Relaxed structures from a DFT study of the aqueous cleavage of the P-O bond of PO(OH)2-OPO(OH)2 (a cluster model of phosphosilicate glass) by water; 3 further explicit waters

They can include metastable forms and fragments. Learned potentials proposed many of the starting structures.

The reactants' complex (12 H, 11 O and 2 P atoms, singlet), relaxed in B3LYP-D4 in a continuum of water:
25
pbc="F F F"
O -1.903 1.626 0.514
P -0.666 1.623 -0.294
O -0.798 0.995 -1.727
O -0.04 3.019 -0.499
O 0.419 0.719 0.472
P 1.724 -0.178 0.214
O 2.917 0.623 -0.135
O 1.887 -0.931 1.559
O 1.346 -1.179 -0.924
O -0.176 -2.099 2.449
O -1.199 -1.598 -1.265
O -2.34 -1.068 1.129
O 2.372 3.065 -1.207
H -1.065 0.029 -1.725
H 0.953 3.063 -0.839
H 1.046 -1.432 1.916
H 0.382 -1.473 -1.01
H -0.983 -1.732 2.006
H -0.169 -3.044 2.232
H -1.726 -1.571 -0.425
H -1.577 -2.288 -1.832
H -2.331 -0.087 1.028
H -3.237 -1.306 1.411
H 2.684 2.184 -0.878
H 2.481 3.038 -2.171

The products' complex (12 H, 11 O and 2 P atoms, singlet), relaxed in B3LYP-D4 in a continuum of water:
25
pbc="F F F"
O -1.748 -0.627 -0.825
P -1.862 -1.214 0.544
O -2.386 -0.222 1.624
O -2.929 -2.372 0.646
O -0.52 -1.857 1.043
P 2.173 0.421 0.064
O 1.375 -0.103 1.217
O 3.632 0.737 0.575
O 1.631 1.765 -0.508
O 0.323 -1.272 -2.443
O 2.36 -0.606 -1.092
O -0.836 1.928 -1.07
O -0.577 1.386 2.428
H -1.688 0.451 1.984
H -2.941 -2.995 -0.103
H 4.256 1.072 -0.094
H 0.621 1.818 -0.749
H -0.472 -1.062 -1.888
H 0.233 -0.728 -3.241
H 1.521 -0.859 -1.653
H 0.267 -1.216 1.082
H -1.222 1.019 -1.013
H -0.969 2.212 -1.988
H 0.227 0.937 2.067
H -0.466 1.386 3.391

An intermediate (12 H, 11 O and 2 P atoms, singlet), relaxed in B3LYP-D4 in a continuum of water:
25
pbc="F F F"
O -2 1.892 -1.056
P -0.814 1.425 -0.152
O 0.246 0.673 -1.046
O -0.139 2.765 0.25
O -1.256 0.572 1
P -0.553 -3 -1.367
O 0.024 -3.164 -0.008
O -0.659 -1.632 -1.945
O -1.007 -4.168 -2.139
O 0.258 -1.277 1.769
O -2.997 -0.107 -2.359
O 1.731 2.522 1.976
O 2.59 -0.108 1.655
H -0.04 -0.24 -1.347
H 0.62 2.688 0.944
H -3.142 0.08 -3.3
H 0.198 -2.006 1.071
H 1.191 -0.885 1.731
H -0.391 -0.515 1.472
H -2.444 1.139 -1.587
H -2.248 -0.742 -2.334
H 2.105 1.614 1.877
H 2.47 3.126 1.8
H 3.241 -0.417 2.307
H 3.016 -0.234 0.789

An intermediate (12 H, 11 O and 2 P atoms, singlet), relaxed in B3LYP-D4 in a continuum of water:
25
pbc="F F F"
O -1.935 1.623 -1.047
P -0.661 1.241 -0.25
O 0.541 0.967 -1.231
O -0.289 2.329 0.699
O -1.009 -0.143 0.425
P -0.678 -2.355 -1.192
O -0.112 -3.14 -0.071
O -2.119 -2.457 -1.529
O 0.214 -1.529 -2.048
O 0.733 -1.363 1.901
O -3.105 -0.09 -2.511
O 2.007 2.469 1.718
O 2.941 0.174 1.458
H 0.511 0.059 -1.651
H 1.06 2.444 1.285
H -4.066 -0.049 -2.38
H 0.52 -1.585 2.821
H 0.62 -2.189 1.38
H -0.344 -0.504 1.102
H -2.401 0.909 -1.639
H -2.833 -0.989 -2.206
H 2.436 1.502 1.586
H 2.547 3.114 1.228
H 2.186 -0.451 1.607
H 3.236 0.015 0.547
